Relaxed structures: R-3m Sb2Te3(0001) on Immm CsS(101)

7 cells of Sb2Te3(0001) on 3 of CsS(101), with [10-10] along [010]; the film is strained by +2.7% and −1.1% in the plane and −0.9% along its normal. The learned potential PET-MAD placed the film on the substrate, for up to three pairs of terminations. DFT then relaxed up to 6 Å on each side of the interface, with the rest of the substrate held and the rest of the film rigid, and the same atoms of each slab alone.

The interface (30 Cs, 30 S, 42 Sb and 63 Te atoms), relaxed in r2SCAN+rVV10:
165
Lattice="4.2618 5.9651 0 -14.6544 5.9651 0 0 0 64.8" pbc="T T F"
Cs -6.674 4.771 6.782
Cs -0.369 4.771 6.782
Cs -8.718 10.736 6.782
S -4.838 2.15 7.9
S 1.467 2.15 7.9
S -3.601 3.867 7.886
S 2.705 3.867 7.886
S -6.882 8.115 7.9
S -5.644 9.832 7.886
Cs -1.696 1.216 9.053
Cs -10.045 7.181 9.053
Cs -3.74 7.181 9.053
Cs -4.605 3.295 11.149
Cs 1.7 3.295 11.149
Cs -6.649 9.26 11.149
S -1.478 2.35 12.332
S -11.051 6.602 12.332
S -4.746 6.602 12.332
S 1.56 6.602 12.332
S -9.827 8.315 12.332
S -3.522 8.315 12.332
Cs -7.921 5.659 13.507
Cs -1.615 5.659 13.507
Cs -9.964 11.624 13.507
Cs -2.521 1.801 15.6
Cs -10.87 7.766 15.6
Cs -4.564 7.766 15.6
S 0.61 0.858 16.775
S -8.963 5.11 16.775
S -2.658 5.11 16.775
S 3.648 5.11 16.775
S -7.739 6.823 16.775
S -1.434 6.823 16.775
Cs -5.832 4.167 17.951
Cs 0.473 4.167 17.951
Cs -7.876 10.132 17.951
Cs -0.432 0.309 20.044
Cs -8.781 6.274 20.044
Cs -2.476 6.274 20.044
S -6.875 3.618 21.219
S -0.569 3.618 21.219
S -11.956 5.331 21.219
S -5.651 5.331 21.219
S 0.655 5.331 21.219
S -8.918 9.583 21.219
Cs -3.739 2.671 22.407
Cs -12.092 8.629 22.409
Cs -5.774 8.646 22.395
Cs -0.365 4.742 24.549
Cs -6.643 4.786 24.546
Cs -8.697 10.745 24.545
S -11.878 9.77 25.642
S -4.761 2.106 25.657
S -3.516 3.79 25.674
S -13.093 8.064 25.695
S -6.758 8.105 25.651
S -5.551 9.818 25.652
Cs -1.729 1.107 26.924
Cs -9.957 7.24 26.904
Cs -3.691 7.197 26.892
Te -0.042 6.844 30.131
Te -7.524 7.693 30.139
Te -11.118 10.261 30.123
Te -0.365 2.604 30.178
Te -7.891 3.456 30.156
Te -3.968 5.115 30.169
Te -11.487 5.969 30.184
Sb -2.858 2.879 31.85
Sb 1.065 4.625 31.822
Sb -6.446 5.456 31.839
Sb -2.54 7.152 31.84
Sb -10.021 8 31.84
Sb -6.107 9.704 31.841
Sb -13.961 6.294 31.851
Te -5.34 3.213 33.787
Te -1.415 4.921 33.78
Te -8.923 5.775 33.781
Te 2.501 6.627 33.795
Te -4.991 7.472 33.783
Te -12.491 8.328 33.784
Te -8.577 10.027 33.785
Sb -0.301 2.701 35.767
Sb -7.799 3.553 35.767
Sb -3.879 5.257 35.767
Sb -11.377 6.11 35.767
Sb 0.041 6.962 35.767
Sb -7.457 7.814 35.767
Sb -11.035 10.37 35.767
Te -2.792 2.995 37.453
Te 1.128 4.699 37.453
Te -6.37 5.551 37.453
Te -13.869 6.404 37.453
Te -2.45 7.256 37.453
Te -9.949 8.108 37.453
Te -6.029 9.812 37.453
Te -5.328 3.225 40.458
Te -1.408 4.929 40.458
Te -8.906 5.781 40.458
Te 2.512 6.633 40.458
Te -4.986 7.486 40.458
Te -12.484 8.338 40.458
Te -8.564 10.042 40.458
Sb -0.32 2.671 42.142
Sb -7.818 3.523 42.142
Sb -3.898 5.227 42.142
Sb -11.396 6.079 42.142
Sb 0.022 6.932 42.142
Sb -7.476 7.784 42.142
Sb -11.054 10.34 42.142
Te -2.81 2.968 44.098
Te 1.11 4.672 44.098
Te -6.388 5.524 44.098
Te -13.886 6.377 44.098
Te -2.468 7.229 44.098
Te -9.966 8.081 44.098
Te -6.046 9.785 44.098
Sb -1.721 0.713 46.055
Sb -5.3 3.269 46.055
Sb -1.38 4.973 46.055
Sb -8.878 5.825 46.055
Sb -4.958 7.53 46.055
Sb -12.456 8.382 46.055
Sb -8.536 10.086 46.055
Te -0.293 2.711 47.742
Te -7.791 3.563 47.742
Te -3.871 5.268 47.742
Te -11.369 6.12 47.742
Te 0.049 6.972 47.742
Te -7.449 7.824 47.742
Te -11.027 10.38 47.742
Te -2.828 2.941 50.746
Te 1.092 4.645 50.746
Te -6.406 5.497 50.746
Te -13.905 6.349 50.746
Te -2.486 7.202 50.746
Te -9.985 8.054 50.746
Te -6.065 9.758 50.746
Sb -5.318 3.239 52.43
Sb -1.398 4.943 52.43
Sb -8.897 5.795 52.43
Sb 2.521 6.647 52.43
Sb -4.977 7.5 52.43
Sb -12.475 8.352 52.43
Sb -8.555 10.056 52.43
Te -0.292 2.711 54.382
Te -7.79 3.563 54.382
Te -3.87 5.267 54.382
Te -11.368 6.119 54.382
Te 0.05 6.971 54.382
Te -7.448 7.823 54.382
Te -11.026 10.38 54.382
Sb -2.768 3.028 56.343
Sb 1.152 4.733 56.343
Sb -6.346 5.585 56.343
Sb -13.844 6.437 56.343
Sb -2.426 7.289 56.343
Sb -9.924 8.141 56.343
Sb -6.004 9.845 56.343
Te -1.672 0.777 58.021
Te -5.25 3.333 58.021
Te -1.33 5.038 58.021
Te -8.828 5.89 58.021
Te -4.908 7.594 58.021
Te -12.406 8.446 58.021
Te -8.486 10.151 58.021

The strained slab of R-3m Sb2Te3(0001) alone (42 Sb and 63 Te atoms), relaxed in r2SCAN+rVV10:
105
Lattice="4.2618 5.9651 0 -14.6544 5.9651 0 0 0 40.96" pbc="T T F"
Te -0.384 2.587 6.559
Te -7.88 3.438 6.558
Te -3.962 5.142 6.558
Te -11.458 5.994 6.557
Te -0.04 6.847 6.556
Te -7.538 7.699 6.558
Te -11.118 10.255 6.559
Sb -2.862 2.899 8.235
Sb 1.059 4.603 8.235
Sb -6.439 5.455 8.234
Sb -13.935 6.308 8.233
Sb -2.518 7.159 8.234
Sb -10.017 8.013 8.234
Sb -6.095 9.716 8.234
Te -5.345 3.214 10.198
Te -1.422 4.918 10.196
Te -8.92 5.771 10.195
Te 2.498 6.623 10.194
Te -4.999 7.474 10.196
Te -12.498 8.328 10.196
Te -8.578 10.033 10.195
Sb -0.311 2.692 12.15
Sb -7.809 3.544 12.15
Sb -3.889 5.249 12.15
Sb -11.387 6.101 12.15
Sb 0.031 6.953 12.15
Sb -7.467 7.805 12.15
Sb -11.045 10.361 12.15
Te -2.803 2.986 13.836
Te 1.117 4.691 13.836
Te -6.381 5.543 13.836
Te -13.879 6.395 13.836
Te -2.461 7.247 13.836
Te -9.959 8.099 13.836
Te -6.039 9.803 13.836
Te -5.338 3.216 16.84
Te -1.418 4.92 16.84
Te -8.916 5.772 16.84
Te 2.502 6.625 16.84
Te -4.996 7.477 16.84
Te -12.494 8.329 16.84
Te -8.574 10.033 16.84
Sb -0.33 2.662 18.525
Sb -7.828 3.514 18.525
Sb -3.908 5.218 18.525
Sb -11.406 6.071 18.525
Sb 0.012 6.923 18.525
Sb -7.486 7.775 18.525
Sb -11.064 10.331 18.525
Te -2.82 2.959 20.481
Te 1.1 4.663 20.481
Te -6.398 5.516 20.481
Te -13.896 6.368 20.481
Te -2.478 7.22 20.481
Te -9.976 8.072 20.481
Te -6.056 9.776 20.481
Sb -5.31 3.26 22.438
Sb -1.39 4.965 22.438
Sb -8.888 5.817 22.438
Sb 2.53 6.669 22.438
Sb -4.968 7.521 22.438
Sb -12.466 8.373 22.438
Sb -8.546 10.077 22.438
Te -0.303 2.702 24.124
Te -7.801 3.554 24.124
Te -3.881 5.259 24.124
Te -11.379 6.111 24.124
Te 0.039 6.963 24.124
Te -7.459 7.815 24.124
Te -11.038 10.372 24.124
Te -2.838 2.932 27.129
Te 1.082 4.636 27.129
Te -6.417 5.488 27.129
Te -13.915 6.341 27.129
Te -2.497 7.193 27.129
Te -9.995 8.045 27.129
Te -6.075 9.749 27.129
Sb -5.329 3.23 28.813
Sb -1.409 4.934 28.813
Sb -8.907 5.787 28.813
Sb 2.511 6.639 28.813
Sb -4.987 7.491 28.813
Sb -12.485 8.343 28.813
Sb -8.565 10.047 28.813
Te -0.302 2.702 30.765
Te -7.8 3.554 30.765
Te -3.88 5.258 30.765
Te -11.378 6.11 30.765
Te 0.04 6.963 30.765
Te -7.458 7.815 30.765
Te -11.036 10.371 30.765
Sb -2.778 3.019 32.726
Sb 1.142 4.724 32.726
Sb -6.356 5.576 32.726
Sb -13.854 6.428 32.726
Sb -2.436 7.28 32.726
Sb -9.934 8.132 32.726
Sb -6.014 9.837 32.726
Te -1.682 0.768 34.404
Te -5.26 3.325 34.404
Te -1.34 5.029 34.404
Te -8.838 5.881 34.404
Te -4.918 7.585 34.404
Te -12.416 8.438 34.404
Te -8.496 10.142 34.404
